Relaxed point defects in Ti7C6 (R-3)

Each is one defect in a periodic cell, named by the atoms that it adds and removes. Nearby atoms may have rearranged, and its site needn't be the most stable one. Unless it was free, the lattice is the bulk crystal's, which may come from another functional.

Cu in place of one Ti atom (C36CuTi41), relaxed in PBEsol:
78
Lattice="0 9.2741 2.4908 -8.0316 4.637 -2.4908 -8.0316 0 7.4723" pbc="T T T"
Ti -7.396 6.35 -1.18
C -3.452 3.988 -0.013
C -6.282 4.975 0
C -9.194 5.969 -0.003
C -6.863 7.937 0.001
C -7.47 10.943 -0.005
Ti -9.225 10.675 1.15
Ti -2.223 2.652 1.189
Ti -5.166 3.731 1.177
Ti -8.03 4.63 1.246
Ti -0.015 4.639 1.249
Ti -8.656 7.554 1.183
Ti -6.235 9.581 1.181
Ti -4.019 11.585 1.247
Cu -2.834 5.541 1.324
Ti -10.877 5.551 1.318
Ti -5.806 6.634 1.315
Ti -3.378 8.673 1.321
Ti -6.87 12.502 1.309
C -6.87 3.301 2.495
C -9.766 4.299 2.499
C -1.696 4.273 2.538
C -12.624 5.284 2.488
C -4.613 5.302 2.486
C -7.453 6.307 2.491
C -10.312 7.29 2.491
C -2.27 7.333 2.488
C -5.162 8.283 2.483
C -10.888 10.26 2.477
C -2.855 10.259 2.503
C -5.756 11.256 2.496
C -8.61 12.236 2.484
Ti -8.663 2.917 3.676
Ti -14.265 4.949 3.677
Ti -6.211 4.946 3.665
Ti -9.202 6.037 3.673
Ti -12.05 6.956 3.736
Ti -4.015 6.961 3.727
Ti -12.668 9.875 3.668
Ti -4.65 9.88 3.677
Ti -10.25 11.899 3.674
Ti -5.816 2.006 3.8
Ti -11.418 4.03 3.801
Ti -3.372 4.042 3.776
Ti -6.866 7.873 3.799
Ti -9.831 8.961 3.798
Ti -1.801 8.973 3.814
Ti -7.404 10.986 3.798
C -7.459 1.67 4.987
C -10.31 2.657 4.979
C -13.214 3.651 4.976
C -5.173 3.651 4.977
C -10.89 5.619 4.997
C -13.785 6.623 4.987
C -5.751 6.622 4.989
C -8.604 7.599 4.973
C -11.476 8.631 4.983
C -3.444 8.629 4.991
C -14.328 9.61 4.974
C -6.297 9.608 4.976
C -9.196 10.609 4.978
Ti -9.201 1.407 6.166
Ti -12.677 5.228 6.161
Ti -10.238 7.264 6.158
Ti -13.225 8.368 6.155
Ti -5.186 8.362 6.166
Ti -8.031 9.277 6.231
Ti -6.862 3.232 6.289
Ti -9.85 4.333 6.316
Ti -7.392 6.354 6.286
Ti -10.879 10.186 6.289
Ti -13.851 11.285 6.292
C -9.176 5.98 7.435
C -8.619 2.977 7.475
C -6.872 7.939 7.477
C -9.773 8.925 7.477
C -12.625 9.929 7.47
Ti -8.687 7.542 8.643

Cu in place of one C atom (C35CuTi42), relaxed in PBEsol:
78
Lattice="0 9.2741 2.4908 -8.0316 4.637 -2.4908 -8.0316 0 7.4723" pbc="T T T"
Ti -4.012 2.321 -1.243
Ti -7.403 6.351 -1.181
Ti -8.034 9.263 -1.217
C -3.439 3.99 0.005
C -6.296 4.968 -0.007
C -9.189 5.974 -0.014
C -6.869 7.937 0.007
C -7.452 10.942 0.016
Ti -2.214 2.637 1.185
Ti -5.186 3.717 1.183
Ti -8.022 4.631 1.218
Ti -8.662 7.553 1.191
Ti -6.225 9.589 1.183
Ti -9.203 10.679 1.176
Ti -2.843 5.545 1.314
Ti -10.904 5.557 1.274
Ti -5.785 6.634 1.276
Ti -3.375 8.685 1.315
Ti -6.86 12.506 1.313
C -6.872 3.306 2.491
C -9.791 4.274 2.453
C -1.734 4.297 2.504
C -12.629 5.286 2.486
C -4.592 5.279 2.477
C -7.457 6.311 2.495
C -10.322 7.286 2.475
C -2.271 7.295 2.481
C -5.137 8.294 2.469
C -10.919 10.279 2.475
C -2.851 10.27 2.499
C -5.753 11.256 2.495
C -8.608 12.236 2.479
Ti -9.261 5.89 3.546
Ti -8.668 2.939 3.665
Ti -14.247 4.957 3.692
Ti -6.239 4.964 3.668
Ti -12.043 6.953 3.73
Ti -3.999 6.957 3.725
Ti -6.704 7.902 3.686
Ti -9.93 9.058 3.707
Ti -12.677 9.871 3.673
Ti -4.622 9.904 3.675
Ti -10.256 11.925 3.66
Ti -5.801 2.024 3.797
Ti -11.444 4.015 3.795
Ti -3.405 4.024 3.773
Ti -1.792 8.968 3.792
Ti -7.407 10.979 3.808
C -7.449 1.694 5.007
C -10.311 2.662 4.975
C -13.208 3.646 4.982
C -5.183 3.655 4.976
C -10.885 5.615 4.975
C -13.781 6.616 4.994
C -5.747 6.622 4.985
Cu -8.619 7.578 4.976
C -11.48 8.635 4.985
C -3.439 8.631 4.971
C -14.304 9.606 5.015
C -6.302 9.606 4.975
C -9.194 10.603 4.972
Ti -9.211 1.424 6.181
Ti -12.681 5.23 6.162
Ti -13.21 8.342 6.185
Ti -5.197 8.361 6.158
Ti -6.852 3.237 6.308
Ti -9.828 4.337 6.284
Ti -10.493 7.218 6.328
Ti -7.988 9.402 6.348
Ti -10.87 10.188 6.289
Ti -13.832 11.28 6.321
Ti -7.309 6.249 6.4
C -8.603 2.972 7.472
C -9.184 5.974 7.467
C -6.861 7.936 7.494
C -9.752 8.941 7.476
C -12.615 9.919 7.477
Ti -8.657 7.558 8.651
